Relaxed structures from a DFT study of AlH(CH3)F adsorbed on Al-terminated γ-TiAl(110)

They can include metastable forms and reference structures, such as a clean host or a free molecule. Learned potentials proposed many of the starting structures, and made any amorphous part.

A slab (Al49CFH4Ti36), relaxed in rev-vdW-DF2 with the first 48 atoms held:
91
Lattice="12.1905 0 0 -4.0635 11.2331 0 0 0 25" pbc="T T F"
Al 0 1.404 6
Al 4.064 1.404 6
Al 8.127 1.404 6
Al 0 4.212 6
Al 4.064 4.212 6
Al 8.127 4.212 6
Al 0 7.021 6
Al 4.064 7.021 6
Al 8.127 7.021 6
Al 0 9.829 6
Al 4.064 9.829 6
Al 8.127 9.829 6
Ti 2.032 0 7.404
Ti 6.095 0 7.404
Ti 10.159 0 7.404
Ti 2.032 2.808 7.404
Ti 6.095 2.808 7.404
Ti 10.159 2.808 7.404
Ti -2.032 5.617 7.404
Ti 2.032 5.617 7.404
Ti 6.095 5.617 7.404
Ti -2.032 8.425 7.404
Ti 2.032 8.425 7.404
Ti 6.095 8.425 7.404
Al 0 1.404 8.808
Al 4.064 1.404 8.808
Al 8.127 1.404 8.808
Al 0 4.212 8.808
Al 4.064 4.212 8.808
Al 8.127 4.212 8.808
Al 0 7.021 8.808
Al 4.064 7.021 8.808
Al 8.127 7.021 8.808
Al 0 9.829 8.808
Al 4.064 9.829 8.808
Al 8.127 9.829 8.808
Ti 2.032 0 10.212
Ti 6.095 0 10.212
Ti 10.159 0 10.212
Ti 2.032 2.808 10.212
Ti 6.095 2.808 10.212
Ti 10.159 2.808 10.212
Ti -2.032 5.617 10.212
Ti 2.032 5.617 10.212
Ti 6.095 5.617 10.212
Ti -2.032 8.425 10.212
Ti 2.032 8.425 10.212
Ti 6.095 8.425 10.212
Al -0.001 1.4 11.634
Al 4.063 1.392 11.636
Al 8.127 1.406 11.63
Al 0.004 4.218 11.633
Al 4.06 4.209 11.63
Al 8.126 4.212 11.632
Al 0.001 7.033 11.646
Al 4.064 7.019 11.627
Al 8.124 7.021 11.631
Al 4.071 9.836 11.641
Al 8.12 9.836 11.645
Al 0.001 9.817 11.653
Ti 2.043 2.799 13.042
Ti 6.076 2.802 13.04
Ti 10.165 2.82 13.025
Ti -2.026 5.622 13.045
Ti 2.03 5.62 13.041
Ti 6.09 5.612 13.029
Ti 6.085 8.431 13.023
Ti 10.148 0.012 13.081
Ti -2.085 8.432 13.093
Ti 2.092 8.431 13.087
Ti -2.028 11.213 13.068
Ti 2.042 11.216 13.063
Al 0.024 1.416 14.336
Al 8.114 1.429 14.331
Al 4.065 1.389 14.37
Al 0.008 4.213 14.359
Al 4.062 4.207 14.355
Al 8.119 4.205 14.35
Al 0.003 7.032 14.363
Al 4.077 6.994 14.356
Al 8.105 6.998 14.362
Al 0.009 9.813 14.386
Al 4.038 9.809 14.527
Al 8.16 9.809 14.555
Al 6.194 10.993 15.9
H 7.588 9.897 16.2
F 4.718 9.911 16.274
H 9.578 1.728 17.423
C 10.365 0.957 17.459
H 11.333 1.481 17.514
H 10.239 0.387 18.393

A slab (Al49CFH4Ti36), relaxed in rev-vdW-DF2 with the first 48 atoms held:
91
Lattice="12.1905 0 0 -4.0635 11.2331 0 0 0 25" pbc="T T F"
Al 0 1.404 6
Al 4.064 1.404 6
Al 8.127 1.404 6
Al 0 4.212 6
Al 4.064 4.212 6
Al 8.127 4.212 6
Al 0 7.021 6
Al 4.064 7.021 6
Al 8.127 7.021 6
Al 0 9.829 6
Al 4.064 9.829 6
Al 8.127 9.829 6
Ti 2.032 0 7.404
Ti 6.095 0 7.404
Ti 10.159 0 7.404
Ti 2.032 2.808 7.404
Ti 6.095 2.808 7.404
Ti 10.159 2.808 7.404
Ti -2.032 5.617 7.404
Ti 2.032 5.617 7.404
Ti 6.095 5.617 7.404
Ti -2.032 8.425 7.404
Ti 2.032 8.425 7.404
Ti 6.095 8.425 7.404
Al 0 1.404 8.808
Al 4.064 1.404 8.808
Al 8.127 1.404 8.808
Al 0 4.212 8.808
Al 4.064 4.212 8.808
Al 8.127 4.212 8.808
Al 0 7.021 8.808
Al 4.064 7.021 8.808
Al 8.127 7.021 8.808
Al 0 9.829 8.808
Al 4.064 9.829 8.808
Al 8.127 9.829 8.808
Ti 2.032 0 10.212
Ti 6.095 0 10.212
Ti 10.159 0 10.212
Ti 2.032 2.808 10.212
Ti 6.095 2.808 10.212
Ti 10.159 2.808 10.212
Ti -2.032 5.617 10.212
Ti 2.032 5.617 10.212
Ti 6.095 5.617 10.212
Ti -2.032 8.425 10.212
Ti 2.032 8.425 10.212
Ti 6.095 8.425 10.212
Al 0.001 1.388 11.633
Al 4.075 1.432 11.63
Al 8.115 1.391 11.634
Al 0 4.184 11.611
Al 8.119 4.215 11.636
Al -0.015 7.016 11.602
Al 8.136 7.024 11.646
Al -0.008 9.848 11.61
Al 8.124 9.827 11.637
Al 4.078 4.247 11.655
Al 4.074 7.03 11.662
Al 4.063 9.797 11.655
Ti 2.081 0.038 13.033
Ti 6.069 0.002 13.035
Ti 2.037 2.822 13.042
Ti 10.155 2.757 13.018
Ti -1.989 5.567 12.988
Ti 1.934 5.616 13.039
Ti -2.017 8.441 13.01
Ti 1.904 8.425 13.028
Ti 6.069 11.196 13.032
Ti 6.104 2.853 13.061
Ti 6.168 5.685 13.165
Ti 6.201 8.404 13.29
Al -0.001 1.389 14.345
Al 8.19 4.177 14.345
Al 3.873 7.02 14.32
Al 3.968 9.801 14.342
Al 8.262 9.877 14.341
Al 4.073 1.446 14.368
Al 8.12 1.374 14.362
Al -0.028 4.17 14.356
Al 4.043 4.263 14.364
Al -0.065 7.009 14.372
Al -0.025 9.849 14.364
Al 8.481 6.942 14.498
H 6.59 8.932 15.043
Al 6.146 7.274 15.773
F 7.94 7.073 16.277
H 4.179 7.321 17.501
C 5.277 7.264 17.535
H 5.551 6.348 18.082
H 5.641 8.123 18.125

A slab (Al49CFH4Ti36), relaxed in rev-vdW-DF2 with the first 48 atoms held:
91
Lattice="12.1905 0 0 -4.0635 11.2331 0 0 0 25" pbc="T T F"
Al 0 1.404 6
Al 4.064 1.404 6
Al 8.127 1.404 6
Al 0 4.212 6
Al 4.064 4.212 6
Al 8.127 4.212 6
Al 0 7.021 6
Al 4.064 7.021 6
Al 8.127 7.021 6
Al 0 9.829 6
Al 4.064 9.829 6
Al 8.127 9.829 6
Ti 2.032 0 7.404
Ti 6.095 0 7.404
Ti 10.159 0 7.404
Ti 2.032 2.808 7.404
Ti 6.095 2.808 7.404
Ti 10.159 2.808 7.404
Ti -2.032 5.617 7.404
Ti 2.032 5.617 7.404
Ti 6.095 5.617 7.404
Ti -2.032 8.425 7.404
Ti 2.032 8.425 7.404
Ti 6.095 8.425 7.404
Al 0 1.404 8.808
Al 4.064 1.404 8.808
Al 8.127 1.404 8.808
Al 0 4.212 8.808
Al 4.064 4.212 8.808
Al 8.127 4.212 8.808
Al 0 7.021 8.808
Al 4.064 7.021 8.808
Al 8.127 7.021 8.808
Al 0 9.829 8.808
Al 4.064 9.829 8.808
Al 8.127 9.829 8.808
Ti 2.032 0 10.212
Ti 6.095 0 10.212
Ti 10.159 0 10.212
Ti 2.032 2.808 10.212
Ti 6.095 2.808 10.212
Ti 10.159 2.808 10.212
Ti -2.032 5.617 10.212
Ti 2.032 5.617 10.212
Ti 6.095 5.617 10.212
Ti -2.032 8.425 10.212
Ti 2.032 8.425 10.212
Ti 6.095 8.425 10.212
Al 0.003 1.401 11.636
Al 4.06 1.41 11.638
Al 8.131 1.406 11.639
Al 0.005 4.212 11.639
Al 4.056 4.208 11.641
Al 8.133 4.215 11.64
Al 0.001 7.026 11.629
Al 4.062 7.015 11.636
Al 8.128 7.016 11.637
Al 0.002 9.836 11.634
Al 4.063 9.831 11.634
Al 8.126 9.824 11.63
Ti 2.041 0.003 13.043
Ti 2.022 5.616 13.039
Ti -2.031 8.435 13.033
Ti 2.039 8.426 13.04
Ti 6.085 8.418 13.04
Ti 6.094 0.009 13.055
Ti 1.996 2.8 13.094
Ti 6.108 2.812 13.063
Ti 10.173 2.81 13.05
Ti -2.005 5.618 13.061
Ti 6.093 5.609 13.061
Ti 6.097 11.226 13.057
Al -0.002 7.051 14.349
Al 8.12 9.805 14.348
Al 4.077 1.406 14.365
Al 8.145 1.407 14.376
Al 4.054 4.208 14.361
Al 8.153 4.215 14.377
Al 4.058 7.015 14.367
Al 8.133 7.019 14.357
Al 0.004 9.835 14.366
Al 4.065 9.829 14.363
Al -0.097 1.338 14.495
Al -0.067 4.26 14.496
Al 1.72 2.638 15.902
H 0.38 1.466 16.152
F 0.505 4.03 16.255
C 2.795 2.429 17.537
H 3.268 1.436 17.599
H 3.595 3.183 17.605
H 2.144 2.547 18.419

A slab (Al49CFH4Ti36), relaxed in rev-vdW-DF2 with the first 48 atoms held:
91
Lattice="12.1905 0 0 -4.0635 11.2331 0 0 0 25" pbc="T T F"
Al 0 1.404 6
Al 4.064 1.404 6
Al 8.127 1.404 6
Al 0 4.212 6
Al 4.064 4.212 6
Al 8.127 4.212 6
Al 0 7.021 6
Al 4.064 7.021 6
Al 8.127 7.021 6
Al 0 9.829 6
Al 4.064 9.829 6
Al 8.127 9.829 6
Ti 2.032 0 7.404
Ti 6.095 0 7.404
Ti 10.159 0 7.404
Ti 2.032 2.808 7.404
Ti 6.095 2.808 7.404
Ti 10.159 2.808 7.404
Ti -2.032 5.617 7.404
Ti 2.032 5.617 7.404
Ti 6.095 5.617 7.404
Ti -2.032 8.425 7.404
Ti 2.032 8.425 7.404
Ti 6.095 8.425 7.404
Al 0 1.404 8.808
Al 4.064 1.404 8.808
Al 8.127 1.404 8.808
Al 0 4.212 8.808
Al 4.064 4.212 8.808
Al 8.127 4.212 8.808
Al 0 7.021 8.808
Al 4.064 7.021 8.808
Al 8.127 7.021 8.808
Al 0 9.829 8.808
Al 4.064 9.829 8.808
Al 8.127 9.829 8.808
Ti 2.032 0 10.212
Ti 6.095 0 10.212
Ti 10.159 0 10.212
Ti 2.032 2.808 10.212
Ti 6.095 2.808 10.212
Ti 10.159 2.808 10.212
Ti -2.032 5.617 10.212
Ti 2.032 5.617 10.212
Ti 6.095 5.617 10.212
Ti -2.032 8.425 10.212
Ti 2.032 8.425 10.212
Ti 6.095 8.425 10.212
Al 0.001 1.41 11.636
Al 4.065 1.409 11.637
Al 8.124 1.399 11.628
Al -0.007 4.215 11.64
Al 4.069 4.21 11.641
Al 8.133 4.215 11.639
Al -0.005 7.014 11.637
Al 4.067 7.019 11.639
Al 8.132 7.025 11.636
Al 0 9.825 11.634
Al 4.061 9.824 11.633
Al 8.13 9.834 11.631
Ti 2.043 0 13.043
Ti 10.153 0.002 13.032
Ti 10.148 2.808 13.036
Ti -2.019 8.425 13.044
Ti 2.025 11.227 13.037
Ti 2.028 2.814 13.063
Ti 6.123 2.809 13.062
Ti 2.042 5.611 13.063
Ti 6.11 5.616 13.052
Ti 10.124 5.627 13.093
Ti 2.026 8.415 13.054
Ti 6.1 8.43 13.057
Al 8.121 1.375 14.349
Al 8.124 9.853 14.347
Al -0.004 1.408 14.363
Al 4.072 1.407 14.362
Al -0.012 4.213 14.362
Al 4.088 4.212 14.375
Al 0.014 7.016 14.365
Al 4.08 7.019 14.375
Al 0.003 9.828 14.372
Al 4.063 9.824 14.357
Al 8.061 4.168 14.496
Al 8.033 7.088 14.495
Al 9.851 5.787 15.902
H 8.511 6.957 16.153
F 8.637 4.394 16.253
C -1.261 5.993 17.535
H -0.462 5.238 17.601
H -0.786 6.985 17.597
H -1.909 5.877 18.419

A slab (Al49CFH4Ti36), relaxed in rev-vdW-DF2 with the first 48 atoms held:
91
Lattice="12.1905 0 0 -4.0635 11.2331 0 0 0 25" pbc="T T F"
Al 0 1.404 6
Al 4.064 1.404 6
Al 8.127 1.404 6
Al 0 4.212 6
Al 4.064 4.212 6
Al 8.127 4.212 6
Al 0 7.021 6
Al 4.064 7.021 6
Al 8.127 7.021 6
Al 0 9.829 6
Al 4.064 9.829 6
Al 8.127 9.829 6
Ti 2.032 0 7.404
Ti 6.095 0 7.404
Ti 10.159 0 7.404
Ti 2.032 2.808 7.404
Ti 6.095 2.808 7.404
Ti 10.159 2.808 7.404
Ti -2.032 5.617 7.404
Ti 2.032 5.617 7.404
Ti 6.095 5.617 7.404
Ti -2.032 8.425 7.404
Ti 2.032 8.425 7.404
Ti 6.095 8.425 7.404
Al 0 1.404 8.808
Al 4.064 1.404 8.808
Al 8.127 1.404 8.808
Al 0 4.212 8.808
Al 4.064 4.212 8.808
Al 8.127 4.212 8.808
Al 0 7.021 8.808
Al 4.064 7.021 8.808
Al 8.127 7.021 8.808
Al 0 9.829 8.808
Al 4.064 9.829 8.808
Al 8.127 9.829 8.808
Ti 2.032 0 10.212
Ti 6.095 0 10.212
Ti 10.159 0 10.212
Ti 2.032 2.808 10.212
Ti 6.095 2.808 10.212
Ti 10.159 2.808 10.212
Ti -2.032 5.617 10.212
Ti 2.032 5.617 10.212
Ti 6.095 5.617 10.212
Ti -2.032 8.425 10.212
Ti 2.032 8.425 10.212
Ti 6.095 8.425 10.212
Al 0.008 1.395 11.648
Al 4.071 1.411 11.643
Al 8.117 1.407 11.627
Al -0.003 4.201 11.637
Al 4.061 4.224 11.618
Al 8.129 4.213 11.644
Al -0.01 7.019 11.63
Al 4.066 7.019 11.635
Al 8.129 7.022 11.639
Al -0.003 9.828 11.629
Al 4.066 9.826 11.63
Al 8.132 9.837 11.647
Ti 6.087 -0.001 13.008
Ti 1.998 5.621 13.03
Ti -2.026 8.431 13.045
Ti 2.028 8.424 13.027
Ti 2.092 0.008 13.096
Ti 10.135 0.004 13.062
Ti 2.054 2.792 13.065
Ti 6.074 2.849 13.052
Ti 10.162 2.796 13.059
Ti 6.115 5.612 13.067
Ti 10.16 5.608 13.068
Ti 6.097 8.421 13.052
Al 8.097 1.407 14.34
Al 3.971 4.278 14.305
Al 0.01 1.395 14.373
Al -0.001 4.198 14.374
Al -0.002 7.019 14.361
Al 4.045 7.027 14.355
Al 8.142 7.031 14.371
Al 0.015 9.808 14.36
Al 4.044 9.829 14.363
Al 8.133 9.839 14.362
Al 4.091 1.405 14.547
Al 8.238 4.195 14.55
Al 6.011 3.286 15.844
F 4.942 1.691 16.176
H 7.729 3.926 16.166
C 5.359 4.253 17.443
H 5.71 5.296 17.441
H 4.26 4.25 17.523
H 5.753 3.764 18.35
